Relaxed structures: Pna21 ZnGeN2(010) on I-4 Cu2ZnSnS4(001)

2 cells of ZnGeN2(010) on 2 of Cu2ZnSnS4(001), with [101] along [110]; the film is strained by +4.1% and −0.8% in the plane and −0.6% along its normal. The learned potential PET-MAD placed the film on the substrate, for up to three pairs of terminations. DFT then relaxed up to 6 Å on each side of the interface, with the rest of the substrate held and the rest of the film rigid, and the same atoms of each slab alone.

The interface (20 Cu, 24 Ge, 48 N, 40 S, 10 Sn and 34 Zn atoms), relaxed in r2SCAN+rVV10:
176
Lattice="5.3958 5.3958 0 -5.3958 5.3958 0 0 0 60.48" pbc="T T F"
Sn -2.011 4.812 7.698
Cu -0.123 2.827 8.618
S 1.45 4.235 8.816
S 3.944 6.588 8.817
S -4.053 4.078 8.918
S -1.204 6.821 8.9
Zn 2.673 2.724 9.989
Cu 0.039 0.102 10.089
Zn 2.616 7.963 10.073
Cu -0.026 5.345 10.151
S 4.023 4.155 11.434
S -1.45 4.073 11.504
S 1.371 6.588 11.523
S -3.949 6.685 11.489
Sn 0.007 2.693 12.831
Sn -0.009 8.102 12.814
Cu -2.689 5.389 12.873
Cu 2.738 5.356 12.866
S -3.968 4.091 14.264
S 1.427 4.091 14.264
S -1.427 6.701 14.264
S 3.968 6.701 14.264
Zn 0 0 15.564
Cu -2.698 2.698 15.564
Cu 2.698 2.698 15.564
Zn 0 5.396 15.564
S 1.305 1.427 16.864
S -1.305 3.968 16.864
S 1.305 6.823 16.864
S -1.305 9.364 16.864
Cu 0 2.698 18.256
Sn -2.698 5.396 18.256
Sn 2.698 5.396 18.256
Cu 0 8.094 18.256
S -1.27 1.393 19.649
S 1.27 4.003 19.649
S -1.27 6.789 19.649
S 1.27 9.399 19.649
Cu 0 0 20.949
Zn -2.698 2.698 20.949
Zn 2.698 2.698 20.949
Cu 0 5.396 20.949
S -1.393 4.125 22.249
S 4.003 4.125 22.249
S -4.003 6.666 22.249
S 1.393 6.666 22.249
Sn 0 2.698 23.641
Cu -2.698 5.396 23.641
Cu 2.698 5.396 23.641
Sn 0 8.094 23.641
S -3.968 4.091 25.033
S 1.427 4.091 25.033
S -1.427 6.701 25.033
S 3.968 6.701 25.033
Zn 0 0 26.333
Cu -2.698 2.698 26.333
Cu 2.698 2.698 26.333
Zn 0 5.396 26.333
S 1.305 1.427 27.633
S -1.305 3.968 27.633
S 1.305 6.823 27.633
S -1.305 9.364 27.633
Cu 0.055 2.747 29.004
Sn 2.723 5.431 29.02
Cu 0.012 8.121 29.028
Sn -2.743 5.347 29.051
S -1.203 1.42 30.374
S 1.235 4.105 30.424
S -1.266 6.781 30.384
S 1.371 9.265 30.433
Zn 2.63 2.724 31.547
Cu -5.294 5.323 31.61
Cu -0.015 5.486 31.825
S -1.361 3.979 33.028
S -4.022 6.748 32.961
S 1.468 6.842 32.984
Sn -1.43 1.514 33.084
S -1.162 9.216 33.06
Zn 1.366 9.15 33.34
Cu -1.768 7.105 33.624
N 4.288 6.244 35.05
N -3.626 4.382 35.218
Ge 3.573 4.543 35.215
Ge -1.739 4.571 35.231
N -1.111 6.247 35.178
Zn 0.879 6.189 35.157
Zn -4.469 6.262 35.227
N 1.776 4.412 35.289
N -0.929 3.64 36.608
N -0.932 9.083 36.594
Zn -1.778 1.811 36.711
Ge 0.972 3.617 36.711
Ge 0.951 8.994 36.701
N 1.556 1.854 36.837
Zn -1.762 7.22 36.755
N 1.553 7.243 36.809
N -3.846 4.545 38.204
N 1.538 4.541 38.248
Zn -1.746 4.483 38.304
Zn 3.628 4.484 38.31
Ge -4.453 6.304 38.327
Ge 0.949 6.307 38.319
N -0.953 0.967 38.396
N -0.943 6.366 38.418
N -3.645 7.073 39.815
N 1.752 7.081 39.811
Zn 0.939 3.564 39.917
Ge -1.75 7.132 39.901
Ge 3.644 7.132 39.894
Zn 0.946 8.962 39.904
N -1.15 3.498 39.991
N -1.15 8.894 39.991
N -1.151 6.196 41.397
N 4.245 6.196 41.397
Ge -1.748 4.432 41.495
Ge 3.648 4.432 41.495
Zn -4.452 6.265 41.489
Zn 0.944 6.265 41.489
N -3.644 4.377 41.586
N 1.751 4.377 41.586
N -0.948 3.663 42.992
N -0.948 9.059 42.992
Zn -1.746 1.775 43.09
Ge 0.952 3.61 43.083
Zn -1.746 7.171 43.09
Ge 0.952 9.006 43.083
N 1.55 1.847 43.181
N 1.55 7.243 43.181
N -3.845 4.545 44.588
N 1.551 4.545 44.588
Zn -1.746 4.474 44.677
Zn 3.65 4.474 44.677
Ge -4.442 6.307 44.688
Ge 0.954 6.307 44.688
N -0.945 0.966 44.775
N -0.945 6.362 44.775
N -3.644 7.075 46.185
N 1.752 7.075 46.185
Zn 0.946 3.567 46.28
Ge -1.748 7.13 46.27
Ge 3.648 7.13 46.27
Zn 0.946 8.962 46.28
N -1.15 3.498 46.369
N -1.15 8.894 46.369
N -1.151 6.196 47.776
N 4.245 6.196 47.776
Ge -1.748 4.432 47.874
Ge 3.648 4.432 47.874
Zn -4.452 6.265 47.868
Zn 0.944 6.265 47.868
N -3.644 4.377 47.965
N 1.751 4.377 47.965
Zn -1.759 1.783 49.425
N -0.955 3.671 49.377
Zn -1.76 7.179 49.425
N -0.955 9.067 49.377
N 1.539 1.845 49.548
Ge 0.943 3.614 49.451
N 1.538 7.241 49.548
Ge 0.943 9.01 49.451
N -3.853 4.548 50.975
N 1.543 4.548 50.975
Zn -1.765 4.515 51.12
Zn 3.63 4.515 51.12
Ge -4.43 6.304 51.078
Ge 0.965 6.304 51.078
N -0.937 0.945 51.173
N -0.937 6.341 51.173
Ge -1.846 2.032 52.349
Ge -1.846 7.428 52.349
Zn 0.764 3.437 52.495
N -3.612 7.145 52.508
N 1.784 7.145 52.508
Zn 0.764 8.833 52.495
N -1.113 3.563 52.785
N -1.113 8.959 52.785

The strained slab of Pna21 ZnGeN2(010) alone (24 Ge, 48 N and 24 Zn atoms), relaxed in r2SCAN+rVV10:
96
Lattice="5.3958 5.3958 0 -5.3958 5.3958 0 0 0 32" pbc="T T F"
N -1.115 6.268 7.1
N 4.28 6.268 7.1
N -3.609 4.453 7.388
N 1.787 4.453 7.388
Zn -4.628 6.147 7.392
Zn 0.768 6.147 7.392
Ge -1.839 4.726 7.524
Ge 3.556 4.726 7.524
N -0.931 3.644 8.721
N -0.931 9.039 8.72
Zn -1.764 1.817 8.762
Ge 0.969 3.608 8.812
Zn -1.764 7.213 8.762
Ge 0.969 9.003 8.812
N 1.557 1.852 8.918
N 1.557 7.248 8.918
N -3.851 4.541 10.347
N 1.545 4.541 10.347
Zn -1.755 4.481 10.448
Zn 3.641 4.481 10.448
Ge -4.446 6.309 10.436
Ge 0.95 6.309 10.436
N -0.946 0.97 10.508
N -0.946 6.366 10.508
N -3.639 7.079 11.925
N 1.757 7.079 11.925
Zn 0.946 3.566 12.026
Ge -1.744 7.128 12.003
Ge 3.651 7.128 12.003
Zn 0.946 8.962 12.026
N -1.145 3.497 12.107
N -1.145 8.892 12.107
N -1.147 6.194 13.513
N 4.249 6.194 13.513
Ge -1.743 4.43 13.611
Ge 3.653 4.43 13.611
Zn -4.447 6.263 13.605
Zn 0.948 6.263 13.605
N -3.64 4.375 13.702
N 1.756 4.375 13.702
N -0.943 3.662 15.107
N -0.943 9.057 15.107
Zn -1.742 1.773 15.206
Ge 0.957 3.609 15.199
Zn -1.742 7.169 15.206
Ge 0.957 9.004 15.199
N 1.554 1.845 15.297
N 1.554 7.241 15.297
N -3.84 4.543 16.704
N 1.556 4.543 16.704
Zn -1.741 4.472 16.793
Zn 3.655 4.472 16.793
Ge -4.437 6.306 16.803
Ge 0.959 6.306 16.803
N -0.941 0.964 16.89
N -0.941 6.36 16.89
N -3.639 7.073 18.301
N 1.757 7.073 18.301
Zn 0.951 3.565 18.396
Ge -1.743 7.128 18.386
Ge 3.653 7.128 18.386
Zn 0.951 8.96 18.396
N -1.145 3.497 18.485
N -1.145 8.892 18.485
N -1.147 6.194 19.892
N 4.249 6.194 19.892
Ge -1.743 4.43 19.99
Ge 3.653 4.43 19.99
Zn -4.447 6.263 19.983
Zn 0.948 6.263 19.983
N -3.64 4.375 20.081
N 1.756 4.375 20.081
Zn -1.755 1.782 21.541
N -0.95 3.669 21.493
Zn -1.755 7.177 21.541
N -0.95 9.065 21.493
Ge 0.947 3.612 21.567
Ge 0.947 9.008 21.567
N 1.543 1.843 21.663
N 1.543 7.239 21.663
N -3.849 4.546 23.091
N 1.547 4.546 23.091
Zn -1.761 4.513 23.236
Zn 3.635 4.513 23.236
Ge -4.426 6.302 23.194
Ge 0.97 6.302 23.194
N -0.933 0.944 23.289
N -0.933 6.339 23.289
Ge -1.841 2.03 24.465
Ge -1.841 7.426 24.465
Zn 0.768 3.435 24.611
N -3.607 7.143 24.624
N 1.788 7.143 24.624
Zn 0.768 8.831 24.611
N -1.109 3.562 24.9
N -1.109 8.957 24.9

The interface (20 Cu, 24 Ge, 48 N, 40 S, 10 Sn and 34 Zn atoms), relaxed in r2SCAN+rVV10:
176
Lattice="5.3958 5.3958 0 -5.3958 5.3958 0 0 0 60.48" pbc="T T F"
Sn -2.011 4.812 7.642
Cu -0.123 2.827 8.561
S 1.45 4.235 8.76
S 3.944 6.588 8.761
S -1.204 6.821 8.843
S -4.053 4.078 8.861
Zn 2.673 2.724 9.932
Cu 0.039 0.102 10.032
Zn 2.616 7.963 10.016
Cu -0.026 5.345 10.094
S -1.45 4.073 11.447
S 4.023 4.155 11.377
S -3.949 6.685 11.432
S 1.371 6.588 11.467
Sn 0.007 2.693 12.774
Cu -2.689 5.389 12.816
Cu 2.738 5.356 12.81
Sn -0.009 8.102 12.757
S -3.968 4.091 14.208
S 1.427 4.091 14.208
S -1.427 6.701 14.208
S 3.968 6.701 14.208
Zn 0 0 15.508
Cu -2.698 2.698 15.508
Cu 2.698 2.698 15.508
Zn 0 5.396 15.508
S 1.305 1.427 16.807
S -1.305 3.968 16.807
S 1.305 6.823 16.807
S -1.305 9.364 16.807
Cu 0 2.698 18.2
Sn -2.698 5.396 18.2
Sn 2.698 5.396 18.2
Cu 0 8.094 18.2
S -1.27 1.393 19.592
S 1.27 4.003 19.592
S -1.27 6.789 19.592
S 1.27 9.399 19.592
Cu 0 0 20.892
Zn -2.698 2.698 20.892
Zn 2.698 2.698 20.892
Cu 0 5.396 20.892
S -1.393 4.125 22.192
S 4.003 4.125 22.192
S -4.003 6.666 22.192
S 1.393 6.666 22.192
Sn 0 2.698 23.584
Cu -2.698 5.396 23.584
Cu 2.698 5.396 23.584
Sn 0 8.094 23.584
S -3.968 4.091 24.977
S 1.427 4.091 24.977
S -1.427 6.701 24.977
S 3.968 6.701 24.977
Zn 0 0 26.276
Cu -2.698 2.698 26.276
Cu 2.698 2.698 26.276
Zn 0 5.396 26.276
S 1.305 1.427 27.576
S -1.305 3.968 27.576
S 1.305 6.823 27.576
S -1.305 9.364 27.576
Cu 0.026 2.719 28.959
Sn 2.662 5.351 28.98
Sn -2.625 5.474 28.975
Cu -0.095 7.992 28.953
S 1.107 9.534 30.174
S -1.378 1.501 30.288
S 1.344 3.893 30.403
S -1.176 6.709 30.493
Zn 2.339 8.262 31.526
Cu -0.021 0.091 31.624
Cu 0.099 5.218 31.802
Zn -2.652 8.037 31.85
S -1.383 3.843 32.988
S -3.945 6.593 33.012
S 1.524 6.653 32.959
S -1.186 9.372 33.034
Sn 3.978 6.691 33.359
Cu -3.312 4.615 33.846
N -0.888 6.356 35.183
Zn 0.871 7.182 35.242
N -0.836 0.887 35.254
Zn 0.998 1.839 35.321
N 1.015 9.218 35.33
Ge -0.724 9.827 35.3
N 0.942 3.804 35.362
Ge -0.68 4.622 35.408
N -1.745 3.805 36.713
N 3.653 3.796 36.69
Zn -1.703 1.76 36.831
Ge 1.894 4.436 36.797
Zn -1.696 7.116 36.78
Ge -3.485 4.434 36.851
N -3.574 6.319 36.921
N 1.838 6.335 36.885
N 1.149 3.633 38.328
N 1.118 9.015 38.323
Ge 1.068 1.739 38.417
Zn -0.738 4.433 38.434
Ge 1.061 7.116 38.396
Zn -0.757 9.831 38.424
N -0.695 1.13 38.504
N -0.699 6.521 38.506
N -3.39 6.52 39.91
N 2.002 6.524 39.901
Ge -1.633 1.727 40.006
Zn -3.462 4.429 40.002
Zn 1.938 4.435 40.003
Ge -1.628 7.122 40.005
N -1.574 3.623 40.091
N -1.574 9.019 40.091
N -0.861 0.926 41.496
N -0.861 6.322 41.496
Zn 1.028 1.725 41.595
Ge -0.808 4.422 41.588
Zn 1.028 7.12 41.595
Ge -0.808 9.818 41.588
N 0.955 3.825 41.686
N 0.955 9.22 41.686
N -1.743 3.823 43.093
N 3.653 3.823 43.093
Zn -1.671 1.724 43.181
Ge -3.505 4.42 43.192
Ge 1.891 4.42 43.192
Zn -1.671 7.12 43.181
N -3.559 6.32 43.279
N 1.837 6.32 43.279
N 1.124 3.622 44.69
N 1.124 9.018 44.69
Ge 1.068 1.726 44.775
Zn -0.764 4.428 44.785
Ge 1.068 7.122 44.775
Zn -0.764 9.824 44.785
N -0.696 1.128 44.874
N -0.696 6.524 44.874
N -3.393 6.525 46.281
N 2.002 6.525 46.281
Ge -1.629 1.726 46.379
Zn -3.462 4.43 46.372
Zn 1.933 4.43 46.372
Ge -1.629 7.122 46.379
N -1.574 3.623 46.469
N -1.574 9.019 46.469
N -0.861 0.926 47.875
N -0.861 6.322 47.875
Zn 1.028 1.725 47.974
Ge -0.808 4.422 47.967
Zn 1.028 7.12 47.974
Ge -0.808 9.818 47.967
N 0.955 3.825 48.065
N 0.955 9.22 48.065
Zn -1.687 1.738 49.518
N -1.732 3.831 49.48
N 3.664 3.831 49.48
Zn -1.687 7.134 49.518
Ge -3.5 4.426 49.555
Ge 1.895 4.426 49.555
N -3.572 6.327 49.654
N 1.824 6.327 49.654
N 1.136 3.631 51.071
N 1.136 9.026 51.071
Ge 1.059 1.736 51.169
Zn -0.715 4.436 51.235
Ge 1.059 7.132 51.169
Zn -0.715 9.832 51.235
N -0.681 1.105 51.287
N -0.681 6.501 51.287
Ge -1.799 1.957 52.471
Ge -1.799 7.353 52.471
Zn -3.213 4.571 52.554
Zn 2.183 4.571 52.554
N -3.378 6.495 52.63
N 2.018 6.495 52.63
N -1.566 3.638 52.851
N -1.566 9.034 52.851

The strained slab of Pna21 ZnGeN2(010) alone (24 Ge, 48 N and 24 Zn atoms), relaxed in r2SCAN+rVV10:
96
Lattice="5.3958 5.3958 0 -5.3958 5.3958 0 0 0 32" pbc="T T F"
N -0.862 0.947 7.14
N -0.862 6.343 7.14
Zn 0.797 1.866 7.421
N 0.942 3.798 7.364
Zn 0.797 7.261 7.421
N 0.942 9.194 7.364
Ge -0.643 4.653 7.502
Ge -0.643 10.049 7.502
Zn -1.719 1.744 8.742
N -1.754 3.806 8.708
N 3.641 3.806 8.708
Zn -1.719 7.139 8.742
Ge -3.496 4.435 8.817
Ge 1.9 4.435 8.818
N -3.563 6.327 8.924
N 1.832 6.327 8.924
N 1.136 3.629 10.338
N 1.136 9.025 10.338
Ge 1.063 1.731 10.428
Ge 1.063 7.127 10.428
N -0.704 1.132 10.507
Zn -0.747 4.435 10.458
N -0.704 6.527 10.507
Zn -0.746 9.831 10.458
N -3.394 6.523 11.926
N 2.002 6.523 11.926
Ge -1.631 1.724 12.011
Zn -3.461 4.432 12.013
Zn 1.935 4.432 12.013
Ge -1.631 7.12 12.011
N -1.576 3.623 12.105
N -1.576 9.018 12.105
N -0.863 0.926 13.511
N -0.863 6.322 13.511
Zn 1.026 1.724 13.61
Ge -0.81 4.422 13.603
Zn 1.026 7.12 13.61
Ge -0.81 9.817 13.603
N 0.953 3.824 13.7
N 0.953 9.22 13.7
N -1.745 3.823 15.108
N 3.651 3.823 15.108
Zn -1.673 1.724 15.196
Ge -3.507 4.42 15.207
Ge 1.889 4.42 15.207
Zn -1.673 7.12 15.196
N -3.561 6.319 15.294
N 1.834 6.319 15.294
N 1.122 3.622 16.704
N 1.122 9.018 16.704
Ge 1.066 1.726 16.79
Zn -0.766 4.428 16.799
Ge 1.066 7.122 16.79
Zn -0.766 9.824 16.799
N -0.698 1.128 16.889
N -0.698 6.524 16.889
N -3.396 6.525 18.295
N 2 6.525 18.295
Ge -1.631 1.726 18.393
Zn -3.464 4.43 18.387
Zn 1.931 4.43 18.387
Ge -1.631 7.122 18.393
N -1.576 3.623 18.484
N -1.576 9.018 18.484
N -0.863 0.926 19.89
N -0.863 6.322 19.89
Zn 1.026 1.724 19.989
Ge -0.81 4.422 19.982
Zn 1.026 7.12 19.989
Ge -0.81 9.817 19.982
N 0.953 3.824 20.079
N 0.953 9.22 20.079
Zn -1.689 1.738 21.532
N -1.734 3.831 21.495
N 3.662 3.831 21.495
Zn -1.689 7.134 21.532
Ge -3.502 4.426 21.57
Ge 1.893 4.426 21.57
N -3.574 6.327 21.669
N 1.822 6.327 21.669
N 1.134 3.63 23.086
N 1.134 9.026 23.086
Ge 1.057 1.736 23.184
Ge 1.057 7.132 23.184
N -0.683 1.105 23.302
Zn -0.717 4.436 23.25
N -0.683 6.501 23.302
Zn -0.717 9.832 23.25
Ge -1.801 1.957 24.486
Ge -1.801 7.353 24.486
Zn -3.215 4.571 24.569
Zn 2.181 4.571 24.569
N -3.38 6.495 24.645
N 2.016 6.495 24.645
N -1.569 3.638 24.866
N -1.569 9.034 24.866

The interface (20 Cu, 24 Ge, 48 N, 40 S, 10 Sn and 34 Zn atoms), relaxed in r2SCAN+rVV10:
176
Lattice="5.3958 5.3958 0 -5.3958 5.3958 0 0 0 60.48" pbc="T T F"
Cu 2.668 2.717 7.843
Zn 0.033 10.752 8.015
S -1.291 3.991 8.403
S 1.276 6.786 8.398
S 1.306 1.464 8.799
S -1.312 9.31 8.794
Cu -0.228 2.874 10.016
Sn -2.445 5.202 9.99
Sn 2.458 5.595 9.981
Cu 0.237 7.917 10.013
S -1.304 1.371 11.387
S 1.247 4.002 11.384
S -1.238 6.794 11.39
S 1.303 9.428 11.383
Zn -2.701 2.701 12.693
Zn 2.698 2.699 12.664
Cu 0.001 5.392 12.707
Cu 5.391 5.397 12.676
S -1.393 4.125 13.984
S 4.003 4.125 13.984
S -4.003 6.666 13.984
S 1.393 6.666 13.984
Sn 0 2.698 15.376
Cu -2.698 5.396 15.376
Cu 2.698 5.396 15.376
Sn 0 8.094 15.376
S -3.968 4.091 16.768
S 1.427 4.091 16.768
S -1.427 6.701 16.768
S 3.968 6.701 16.768
Zn 0 0 18.068
Cu -2.698 2.698 18.068
Cu 2.698 2.698 18.068
Zn 0 5.396 18.068
S 1.305 1.427 19.368
S -1.305 3.968 19.368
S 1.305 6.823 19.368
S -1.305 9.364 19.368
Cu 0 2.698 20.76
Sn -2.698 5.396 20.76
Sn 2.698 5.396 20.76
Cu 0 8.094 20.76
S -1.27 1.393 22.153
S 1.27 4.003 22.153
S -1.27 6.789 22.153
S 1.27 9.399 22.153
Cu 0 0 23.453
Zn -2.698 2.698 23.453
Zn 2.698 2.698 23.453
Cu 0 5.396 23.453
S -1.393 4.125 24.752
S 4.003 4.125 24.752
S -4.003 6.666 24.752
S 1.393 6.666 24.752
Sn 0 2.698 26.145
Cu -2.698 5.396 26.145
Cu 2.698 5.396 26.145
Sn 0 8.094 26.145
S -3.968 4.091 27.537
S 1.427 4.091 27.537
S -1.427 6.701 27.537
S 3.968 6.701 27.537
Cu 2.688 2.688 28.836
Zn -5.385 5.405 28.839
Zn -0.002 5.398 28.841
Cu 2.695 8.094 28.838
S 1.291 1.439 30.149
S -1.359 4.013 30.136
S 1.373 6.753 30.134
S -1.269 9.326 30.098
Cu -0.045 2.746 31.495
Cu 0.092 8.053 31.467
Sn 2.697 5.244 31.579
Sn -2.707 5.441 31.612
S -1.523 1.655 32.909
S 1.544 3.608 32.937
S -1.332 6.985 32.875
S 1.012 9.62 32.858
Cu -0.48 3.975 33.64
Zn 1.741 7.615 33.603
N 1.076 1.198 34.974
N 1.067 6.525 34.987
N -1.466 4.698 35.128
Zn 1.96 4.724 35.109
Zn -3.494 4.859 35.15
Ge -0.751 6.424 35.08
Ge -0.665 0.952 35.152
N 3.932 4.713 35.159
N -1.468 2.023 36.478
N -1.453 7.41 36.479
Zn 1.856 1.993 36.564
Ge -0.838 3.757 36.638
Zn 1.876 7.354 36.627
Ge -0.841 9.172 36.6
N 1.046 3.865 36.715
N 1.061 9.226 36.703
N -1.65 4.549 38.112
N 3.755 4.527 38.127
Zn -0.838 1.023 38.212
Ge -3.548 4.613 38.206
Ge 1.861 4.608 38.215
Zn -0.836 6.429 38.214
N -4.141 6.376 38.298
N 1.254 6.369 38.309
N 1.25 3.667 39.708
N 1.255 9.066 39.705
Ge 1.853 1.906 39.799
Zn -0.838 3.737 39.795
Ge 1.855 7.306 39.804
Zn -0.836 9.13 39.798
N -1.645 1.85 39.886
N -1.645 7.246 39.886
N 1.054 1.137 41.292
N 1.054 6.533 41.292
Ge -0.846 1.084 41.383
Zn -3.543 4.644 41.391
Zn 1.852 4.644 41.391
Ge -0.846 6.48 41.383
N -1.443 4.717 41.481
N 3.952 4.717 41.481
N -1.445 2.019 42.888
N -1.445 7.415 42.888
Zn 1.852 1.948 42.977
Ge -0.848 3.781 42.988
Zn 1.852 7.343 42.977
Ge -0.848 9.177 42.988
N 1.052 3.836 43.075
N 1.052 9.232 43.075
N -1.646 4.548 44.485
N 3.75 4.548 44.485
Zn -0.84 1.04 44.58
Ge -3.542 4.604 44.57
Ge 1.854 4.604 44.57
Zn -0.84 6.436 44.58
N -4.14 6.368 44.669
N 1.256 6.368 44.669
N 1.257 3.67 46.076
N 1.257 9.066 46.076
Ge 1.854 1.906 46.174
Zn -0.838 3.739 46.168
Ge 1.854 7.302 46.174
Zn -0.838 9.135 46.168
N -1.645 1.85 46.265
N -1.645 7.246 46.265
N 1.054 1.137 47.67
N 1.054 6.533 47.67
Ge -0.846 1.084 47.762
Zn -3.543 4.644 47.769
Zn 1.852 4.644 47.769
Ge -0.846 6.48 47.762
N -1.443 4.717 47.86
N 3.952 4.717 47.86
N -1.437 2.008 49.276
Zn 1.866 1.963 49.313
N -1.437 7.404 49.276
Zn 1.866 7.359 49.313
Ge -0.842 3.777 49.351
N 1.06 3.848 49.45
Ge -0.842 9.172 49.351
N 1.059 9.244 49.45
N -1.637 4.536 50.867
N 3.758 4.536 50.867
Zn -0.832 0.991 51.031
Ge -3.532 4.613 50.965
Ge 1.864 4.613 50.965
Zn -0.832 6.387 51.031
N -4.163 6.353 51.083
N 1.233 6.353 51.083
Zn -0.697 3.489 52.349
Ge -3.311 7.471 52.267
Ge 2.085 7.471 52.267
Zn -0.697 8.885 52.349
N 1.227 3.655 52.425
N 1.227 9.05 52.425
N -1.63 1.843 52.646
N -1.63 7.239 52.646
